Relaxed crystal structures

PuSBr (Pmmn), relaxed in r2SCAN+rVV10:
{"group": "Pmmn", "origin": 2, "cell": {"a": 4.287, "b": 5.427, "c": 7.749}, "sites": [["Pu", "2a", 0.25, 0.25, 0.1586], ["S", "2b", 0.25, 0.75, 0.0738], ["Br", "2b", 0.25, 0.75, 0.591]]}

HfNBr (Pmmn), relaxed in r2SCAN+rVV10:
{"group": "Pmmn", "origin": 2, "cell": {"a": 3.558, "b": 4.099, "c": 8.638}, "sites": [["Hf", "2a", 0.25, 0.25, 0.0998], ["N", "2b", 0.25, 0.75, 0.0354], ["Br", "2b", 0.25, 0.75, 0.6605]]}

TiOCl (Pmmn), relaxed in r2SCAN+rVV10:
{"group": "Pmmn", "origin": 2, "cell": {"a": 3.357, "b": 3.762, "c": 8.01}, "sites": [["Ti", "2a", 0.25, 0.25, 0.1207], ["O", "2b", 0.25, 0.75, 0.0574], ["Cl", "2b", 0.25, 0.75, 0.6656]]}

NbNS (Pmmn), relaxed in r2SCAN+rVV10:
{"group": "Pmmn", "origin": 2, "cell": {"a": 3.308, "b": 3.92, "c": 7.996}, "sites": [["Nb", "2a", 0.25, 0.25, 0.1244], ["N", "2b", 0.25, 0.75, 0.0486], ["S", "2b", 0.25, 0.75, 0.6577]]}

NbNF (Pmmn), relaxed in r2SCAN+rVV10:
{"group": "Pmmn", "origin": 2, "cell": {"a": 3.175, "b": 4.192, "c": 5.679}, "sites": [["Nb", "2a", 0.25, 0.25, 0.1156], ["N", "2b", 0.25, 0.75, 0.1209], ["F", "2b", 0.25, 0.75, 0.6355]]}

WCCl (Pmmn), relaxed in r2SCAN+rVV10:
{"group": "Pmmn", "origin": 2, "cell": {"a": 3.272, "b": 4.204, "c": 7.301}, "sites": [["W", "2a", 0.25, 0.25, 0.076], ["C", "2b", 0.25, 0.75, 0.0914], ["Cl", "2b", 0.25, 0.75, 0.6588]]}

HfOCl (Pmmn), relaxed in r2SCAN+rVV10:
{"group": "Pmmn", "origin": 2, "cell": {"a": 3.398, "b": 4.241, "c": 7.557}, "sites": [["Hf", "2a", 0.25, 0.25, 0.0987], ["O", "2b", 0.25, 0.75, 0.0876], ["Cl", "2b", 0.25, 0.75, 0.6557]]}

TaNBr (Pmmn), relaxed in r2SCAN+rVV10:
{"group": "Pmmn", "origin": 2, "cell": {"a": 3.409, "b": 4.234, "c": 7.95}, "sites": [["Ta", "2a", 0.25, 0.25, 0.071], ["N", "2b", 0.25, 0.75, 0.0742], ["Br", "2b", 0.25, 0.75, 0.668]]}

TaOS (Pmmn), relaxed in r2SCAN+rVV10:
{"group": "Pmmn", "origin": 2, "cell": {"a": 3.084, "b": 3.76, "c": 8.805}, "sites": [["Ta", "2a", 0.25, 0.25, 0.144], ["O", "2b", 0.25, 0.75, 0.0658], ["S", "2b", 0.25, 0.75, 0.6571]]}

TaNCl (P21/m), relaxed in r2SCAN+rVV10:
{"group": "P2_1/m", "cell": {"a": 8.424, "b": 3.289, "c": 8.526, "beta": 119.12}, "sites": [["Ta", "2e", 0.0722, 0.25, 0.4151], ["Ta", "2e", 0.5927, 0.25, 0.408], ["N", "2e", 0.346, 0.25, 0.4365], ["N", "2e", 0.8189, 0.25, 0.3929], ["Cl", "2e", 0.0308, 0.25, 0.8351], ["Cl", "2e", 0.5626, 0.25, 0.8481]]}

TaNBr (P21/m), relaxed in r2SCAN+rVV10:
{"group": "P2_1/m", "cell": {"a": 8.416, "b": 3.369, "c": 9.036, "beta": 117.33}, "sites": [["Ta", "2e", 0.0759, 0.25, 0.4227], ["Ta", "2e", 0.5971, 0.25, 0.4179], ["N", "2e", 0.3492, 0.25, 0.4427], ["N", "2e", 0.8239, 0.25, 0.4035], ["Br", "2e", 0.0295, 0.25, 0.8289], ["Br", "2e", 0.5565, 0.25, 0.8395]]}

NbNCl (P21/m), relaxed in r2SCAN+rVV10:
{"group": "P2_1/m", "cell": {"a": 8.468, "b": 3.306, "c": 8.538, "beta": 119.2}, "sites": [["Nb", "2e", 0.0711, 0.25, 0.4139], ["Nb", "2e", 0.5944, 0.25, 0.4084], ["N", "2e", 0.3466, 0.25, 0.4395], ["N", "2e", 0.8199, 0.25, 0.3948], ["Cl", "2e", 0.0324, 0.25, 0.8365], ["Cl", "2e", 0.5621, 0.25, 0.8486]]}

NbNBr (Pmmn), relaxed in r2SCAN+rVV10:
{"group": "Pmmn", "origin": 2, "cell": {"a": 3.433, "b": 4.25, "c": 7.933}, "sites": [["Nb", "2a", 0.25, 0.25, 0.0708], ["N", "2b", 0.25, 0.75, 0.0723], ["Br", "2b", 0.25, 0.75, 0.667]]}
